Relaxed structures from a DFT study of a free-standing (001) film of 2 cation layers cut from polar orthorhombic (Pca21) HfO2; polar axis c, with 2 × (O replaced by 2 F) on each face per 26 Å² cell, faces named by its polarization as cut

They can include metastable forms, forms that only their symmetry keeps from distorting, and reference structures, such as a clean host or a free molecule. Many lattices were held, and may come from another functional. Learned potentials proposed many of the starting structures, and made any amorphous part.

A film (8 F, 4 Hf and 4 O atoms), relaxed in r2SCAN+rVV10:
16
Lattice="5.0147 0 0 0 5.2247 0 0 0 19.3" pbc="T T F"
F 2.269 1.21 7.025
F 2.752 3.823 7.024
F 4.84 0.741 7.534
F 0.181 3.354 7.534
Hf 3.568 2.279 8.249
Hf 1.453 4.891 8.249
O 2.771 0.698 9.377
O 2.25 3.31 9.377
O 4.757 2.144 9.923
O 0.264 4.757 9.923
Hf 3.961 0.563 11.051
Hf 1.06 3.176 11.051
F 2.687 2.099 11.766
F 2.334 4.711 11.766
F 0.244 1.632 12.275
F 4.777 4.245 12.276
